Relaxed surfaces of Ba2NiMoO6 (Fm-3m)

Miller indices refer to the conventional cell with roughly a = 8.0 Å. A slab's termination, or an adsorbate's site, needn't be the most stable one. Unless it was free, the lattice is the bulk crystal's, which may come from another functional.

A (111) slab with H added as an adsorbate (8 Ba, 1 H, 4 Mo, 4 Ni and 24 O atoms, net moment 1 μB), relaxed in r2SCAN+U with the first 11 atoms held:
41
Lattice="5.7049 0 0 0 9.8812 0 0 0 25.1161" pbc="T T F"
Ni 5.703 6.583 7.221
O 5.695 8.33 7.738
Ba 5.703 3.219 7.813
O 1.5 5.71 7.766
O 4.214 5.693 7.775
O 1.35 0.778 7.911
O 4.355 0.788 7.907
O 2.842 3.409 7.912
Ba 2.848 8.319 7.921
Mo 5.7 0.064 8.87
Mo 2.847 4.879 8.956
O 4.235 4.177 10.046
O 2.853 6.536 10.028
Ba 2.839 1.617 10.121
O 5.699 1.596 10.073
O 1.468 4.173 10.061
O 1.369 9.063 10.07
O 4.326 9.077 10.086
Ba 5.694 6.633 10.293
Ni 0.01 3.283 11.311
Ni 2.845 8.203 11.315
Ba 0.01 9.836 12.32
O 4.178 2.506 12.478
Ba 2.845 4.941 12.463
O 0.008 4.993 12.487
O 1.375 7.375 12.525
O 1.385 2.388 12.594
O 4.337 7.393 12.557
O 2.796 9.876 12.765
Mo 2.923 1.682 13.65
Mo 0.018 6.504 13.704
O 4.382 5.726 14.667
O 1.367 5.755 14.663
Ba 2.881 7.994 14.75
O 4.45 0.958 14.83
Ba 0.006 3.371 14.758
O 0.046 8.1 14.843
O 2.674 2.93 14.932
O 1.771 0.524 15.416
Ni 5.697 9.806 15.53
H 2.103 1.216 16

A (111) slab with H added as an adsorbate (8 Ba, 1 H, 4 Mo, 4 Ni and 24 O atoms, net moment 1 μB), relaxed in r2SCAN+U with the first 11 atoms held:
41
Lattice="5.7049 0 0 0 9.8812 0 0 0 25.1161" pbc="T T F"
Ni 5.703 6.583 7.221
O 5.695 8.33 7.738
Ba 5.703 3.219 7.813
O 1.5 5.71 7.766
O 4.214 5.693 7.775
O 1.35 0.778 7.911
O 4.355 0.788 7.907
O 2.842 3.409 7.912
Ba 2.848 8.319 7.921
Mo 5.7 0.064 8.87
Mo 2.847 4.879 8.956
O 5.701 1.591 10.065
O 1.454 4.184 10.054
O 4.231 4.174 10.055
O 2.848 6.532 10.073
O 1.359 9.038 10.061
O 4.334 9.043 10.058
Ba 2.847 1.602 10.158
Ba 5.697 6.664 10.287
Ni 5.697 3.238 11.292
Ni 2.85 8.264 11.319
Ba 5.698 0.018 12.314
O 2.851 0.05 12.521
O 1.459 2.444 12.516
O 4.23 2.438 12.508
Ba 2.843 4.864 12.493
O 5.689 4.964 12.476
O 1.305 7.457 12.693
O 4.373 7.452 12.677
Mo 2.845 1.655 13.707
Mo 5.692 6.357 13.672
O 2.854 3.199 14.664
O 1.32 5.75 14.719
O 4.344 5.786 14.721
Ba 2.843 8.155 14.706
O 1.474 0.885 14.753
O 4.212 0.888 14.762
Ba 5.697 3.193 14.823
O 0.004 7.911 15.41
Ni 5.696 9.782 15.374
H 0.002 7.321 16.17

A (111) slab with H added as an adsorbate (8 Ba, 1 H, 4 Mo, 4 Ni and 24 O atoms, net moment 1 μB), relaxed in r2SCAN+U with the first 11 atoms held:
41
Lattice="5.7049 0 0 0 9.8812 0 0 0 25.1161" pbc="T T F"
Ni 5.703 6.583 7.221
O 5.695 8.33 7.738
Ba 5.703 3.219 7.813
O 1.5 5.71 7.766
O 4.214 5.693 7.775
O 1.35 0.778 7.911
O 4.355 0.788 7.907
O 2.842 3.409 7.912
Ba 2.848 8.319 7.921
Mo 5.7 0.064 8.87
Mo 2.847 4.879 8.956
O 2.87 6.529 10.04
O 1.368 9.062 10.049
Ba 2.846 1.605 10.096
O 5.694 1.599 10.082
O 1.453 4.17 10.051
O 4.219 4.157 10.068
O 4.341 9.059 10.06
Ba 0.017 6.639 10.32
Ni 5.687 3.288 11.293
Ni 2.851 8.253 11.313
Ba 0.009 9.848 12.302
O 2.854 0.082 12.533
O 1.432 2.404 12.544
O 0.007 4.938 12.496
Ba 2.814 4.992 12.511
O 1.43 7.431 12.544
O 4.197 2.446 12.589
O 4.386 7.509 12.652
Mo 2.809 1.695 13.628
Mo 5.668 6.457 13.7
O 4.239 5.688 14.671
Ba 2.798 8.116 14.68
O 1.467 0.702 14.773
O 4.167 0.85 14.838
O 2.7 3.074 14.776
Ba 5.595 3.414 14.812
O 1.268 5.902 14.819
O 5.549 8.092 15.35
Ni 5.653 0.095 15.515
H 5.619 7.486 16.095

A (111) slab with H added as an adsorbate (8 Ba, 1 H, 4 Mo, 4 Ni and 24 O atoms, net moment 1 μB), relaxed in r2SCAN+U with the first 11 atoms held:
41
Lattice="5.7049 0 0 0 9.8812 0 0 0 25.1161" pbc="T T F"
Ni 5.703 6.583 7.221
O 5.695 8.33 7.738
Ba 5.703 3.219 7.813
O 1.5 5.71 7.766
O 4.214 5.693 7.775
O 1.35 0.778 7.911
O 4.355 0.788 7.907
O 2.842 3.409 7.912
Ba 2.848 8.319 7.921
Mo 5.7 0.064 8.87
Mo 2.847 4.879 8.956
O 2.846 6.539 10.033
Ba 2.849 1.602 10.122
O 5.695 1.602 10.068
O 1.462 4.181 10.058
O 4.225 4.177 10.069
O 1.354 9.055 10.079
O 4.325 9.065 10.065
Ba 5.702 6.627 10.324
Ni 5.701 3.303 11.321
Ni 2.845 8.248 11.324
Ba 5.686 9.869 12.311
Ba 2.867 4.995 12.423
O 1.465 2.402 12.489
O 4.216 2.422 12.544
O 2.849 0.071 12.608
O 0.057 4.951 12.559
O 1.417 7.375 12.63
O 4.334 7.428 12.561
Mo 2.801 1.733 13.659
Mo 5.675 6.593 13.733
O 2.772 3.294 14.625
O 1.447 0.949 14.807
Ba 5.616 3.396 14.775
O 4.42 5.817 14.765
Ba 2.841 8.197 14.768
O 4.159 0.987 14.883
H 2.142 5.122 15.021
O 1.48 5.831 15.016
O 0.069 8.196 14.95
Ni 5.645 0.051 15.394

A (111) slab with H added as an adsorbate (8 Ba, 1 H, 4 Mo, 4 Ni and 24 O atoms, net moment 1 μB), relaxed in r2SCAN+U with the first 11 atoms held:
41
Lattice="5.7049 0 0 0 9.8812 0 0 0 25.1161" pbc="T T F"
Ni 5.703 6.583 7.221
O 5.695 8.33 7.738
Ba 5.703 3.219 7.813
O 1.5 5.71 7.766
O 4.214 5.693 7.775
O 1.35 0.778 7.911
O 4.355 0.788 7.907
O 2.842 3.409 7.912
Ba 2.848 8.319 7.921
Mo 5.7 0.064 8.87
Mo 2.847 4.879 8.956
O 2.841 6.531 10.034
O 0.002 1.594 10.093
Ba 2.856 1.603 10.143
O 1.463 4.169 10.066
O 4.227 4.171 10.063
O 1.356 9.053 10.059
O 4.326 9.058 10.055
Ba 5.691 6.644 10.305
Ni 5.685 3.295 11.344
Ni 2.831 8.227 11.3
Ba 5.676 9.842 12.315
Ba 2.834 4.972 12.417
O 5.704 5.015 12.497
O 2.834 0.057 12.55
O 4.256 2.494 12.599
O 1.327 7.413 12.569
O 4.299 7.399 12.556
O 1.48 2.482 12.657
Mo 2.835 1.638 13.677
Mo 5.665 6.491 13.731
O 4.295 5.712 14.661
O 1.317 5.787 14.702
Ba 2.808 8.122 14.693
O 4.155 0.867 14.849
O 1.435 0.883 14.924
Ba 0.005 3.303 14.86
O 5.611 8.09 14.885
O 2.771 3.27 15.037
H 2.992 4.213 15.016
Ni 5.674 9.844 15.408

A (111) slab (8 Ba, 4 Mo, 4 Ni and 24 O atoms), relaxed in r2SCAN+U with the first 11 atoms held:
40
Lattice="5.7049 0 0 0 9.8812 0 0 0 25.1161" pbc="T T F"
Ni 5.703 6.583 7.221
O 5.695 8.33 7.738
Ba 5.703 3.219 7.813
O 1.5 5.71 7.766
O 4.214 5.693 7.775
O 1.35 0.778 7.911
O 4.355 0.788 7.907
O 2.842 3.409 7.912
Ba 2.848 8.319 7.921
Mo 5.7 0.064 8.87
Mo 2.847 4.879 8.956
O 2.849 6.533 10.028
Ba 2.847 1.602 10.115
O 5.701 1.602 10.076
O 1.459 4.176 10.065
O 4.225 4.167 10.067
O 1.361 9.059 10.06
O 4.331 9.064 10.059
Ba 5.698 6.633 10.311
Ni 5.697 3.294 11.307
Ni 2.847 8.235 11.308
Ba 5.7 9.837 12.303
O 1.464 2.418 12.547
O 4.23 2.417 12.547
Ba 2.844 4.985 12.497
O 5.697 4.986 12.536
O 2.848 0.055 12.585
O 1.362 7.406 12.555
O 4.332 7.411 12.555
Mo 2.845 1.709 13.657
Mo 5.697 6.522 13.743
O 2.842 3.178 14.702
O 1.338 5.799 14.705
O 4.344 5.807 14.703
Ba 2.844 8.15 14.694
O 1.489 0.882 14.84
O 4.204 0.89 14.845
Ba 5.694 3.368 14.803
O 5.703 8.138 14.88
Ni 5.696 0.005 15.392
